Relaxed structures from a DFT study of the aqueous cleavage of the Si-O bond of Si(OSiH3)2(CH3)-OSiH3 (a cluster model of a low-k organosilicate) by F⁻ with NH4⁺; 3 further explicit waters, its parts already together

They can include metastable forms and fragments. Learned potentials proposed many of the starting structures.

The reactants' complex (1 C, 1 F, 22 H, 1 N, 6 O and 4 Si atoms, singlet), relaxed in B3LYP-D4 in a continuum of water:
35
pbc="F F F"
C 1.765 -1.945 2.206
Si 0.675 -1.049 1.03
O 0.818 0.578 1.195
Si 0.332 1.815 2.182
O -0.896 -1.415 1.241
Si -2.184 -2.415 1.027
O 1.054 -1.386 -0.532
Si 2.31 -1.89 -1.49
F 0.123 2.203 -2.675
N -1.12 -0.026 -2.109
O 2.218 1.738 -1.154
O -1.382 3.445 -0.97
O -2.813 1.243 -0.2
H 2.821 -1.678 2.04
H 1.503 -1.688 3.245
H 1.657 -3.035 2.081
H 1.062 1.738 3.47
H -1.126 1.715 2.43
H 0.647 3.086 1.494
H -3.369 -1.771 1.637
H -1.925 -3.719 1.682
H -2.414 -2.624 -0.423
H 3.593 -1.379 -0.956
H 2.066 -1.367 -2.852
H 2.335 -3.371 -1.515
H -1.81 0.268 -1.385
H -0.447 -0.685 -1.695
H -1.602 -0.474 -2.893
H -0.6 0.848 -2.429
H 1.819 1.322 -0.372
H 1.445 1.921 -1.749
H -0.761 3.018 -1.629
H -0.808 3.848 -0.302
H -2.669 1.046 0.737
H -2.318 2.085 -0.367

The products' complex (1 C, 1 F, 22 H, 1 N, 6 O and 4 Si atoms, singlet), relaxed in B3LYP-D4 in a continuum of water:
35
pbc="F F F"
C 0.629 1.744 -2.217
Si -1.025 1.12 -1.748
O -1.439 1.564 -0.243
Si -2.604 1.833 0.899
O -1.137 -0.493 -1.924
Si -2.14 -1.807 -2.032
O 0.341 -1.117 1.443
Si -1.066 -1.732 1.928
F -2.147 1.759 -2.733
N 1.305 1.335 1.427
O 2.835 -1.561 2.393
O 3.47 0.107 -0.006
O 1.525 -1.601 -0.856
H 0.674 2.838 -2.1
H 1.406 1.293 -1.581
H 0.852 1.49 -3.265
H -3.808 1.023 0.606
H -2.955 3.273 0.888
H -2.04 1.466 2.216
H -3.475 -1.471 -1.488
H -2.261 -2.189 -3.459
H -1.531 -2.914 -1.265
H -1.407 -1.358 3.336
H -2.218 -1.273 1.092
H -1.087 -3.227 1.871
H 1.523 1.677 2.367
H 0.799 0.379 1.478
H 0.727 2.027 0.943
H 2.183 1.177 0.899
H 1.887 -1.47 2.108
H 3.318 -1.058 1.715
H 4.099 0.404 -0.68
H 2.833 -0.495 -0.471
H 1.018 -1.46 0.003
H 0.918 -1.283 -1.542

An intermediate (1 C, 1 F, 22 H, 1 N, 6 O and 4 Si atoms, singlet), relaxed in B3LYP-D4 in a continuum of water:
35
pbc="F F F"
C 1.717 0.139 0.757
Si 0.002 0.789 0.403
O -0.677 0.085 1.88
Si -1.881 0.694 2.808
O -0.497 2.318 0.872
Si -0.386 3.837 0.262
O -1.069 -0.084 -0.57
Si -1.831 0.263 -1.991
F 0.606 1.585 -1.156
N 1.917 -2.498 -1.545
O 1.999 0.017 -2.807
O -0.526 -2.81 -0.218
O 0.013 -2.477 2.483
H 1.676 -0.934 0.997
H 2.099 0.647 1.659
H 2.437 0.293 -0.057
H -3.053 1.14 2.009
H -2.335 -0.398 3.711
H -1.437 1.825 3.664
H 1.025 4.254 0.064
H -1.125 3.991 -1.014
H -1.001 4.742 1.267
H -2.337 1.656 -2.003
H -0.955 0.045 -3.167
H -2.982 -0.669 -2.091
H -0.669 -2.813 3.083
H 2.687 -2.534 -0.868
H 1.925 -1.564 -2.025
H 1.005 -2.644 -1.04
H 1.511 -0.005 -3.643
H 1.487 0.635 -2.231
H 2.052 -3.241 -2.238
H -0.836 -1.885 -0.327
H -0.335 -2.868 0.747
H -0.227 -1.528 2.325

An intermediate (1 C, 1 F, 22 H, 1 N, 6 O and 4 Si atoms, singlet), relaxed in B3LYP-D4 in a continuum of water:
35
pbc="F F F"
C -0.407 1.042 -2.303
Si -1.037 0.808 -0.57
O -1.382 2.107 0.407
Si -2.727 2.917 0.901
O -0.966 -0.703 0.145
Si -1.98 -2.009 0.022
O 0.779 1.079 0.107
Si 1.261 2.352 1.086
F -2.689 0.601 -1.009
N 1.184 -2.416 -2.152
O 3.035 -1.659 1.809
O 0.516 -0.905 2.543
O 2.478 -0.57 -0.648
H 0.542 0.511 -2.463
H -0.21 2.114 -2.468
H -1.136 0.708 -3.055
H -3.657 2.015 1.622
H -3.432 3.536 -0.248
H -2.269 3.984 1.823
H -2.239 -2.345 -1.398
H -1.276 -3.138 0.672
H -3.262 -1.767 0.725
H 2.719 2.151 1.27
H 1.032 3.649 0.414
H 0.6 2.319 2.405
H 0.366 -2.003 -2.605
H 0.849 -3.208 -1.599
H 1.512 0.375 -0.222
H 1.765 -2.807 -2.897
H 3.104 -2.626 1.826
H 2.125 -1.458 2.143
H 0.008 -1.558 3.046
H 0.029 -0.795 1.698
H 2.005 -1.273 -1.208
H 2.759 -1.029 0.182
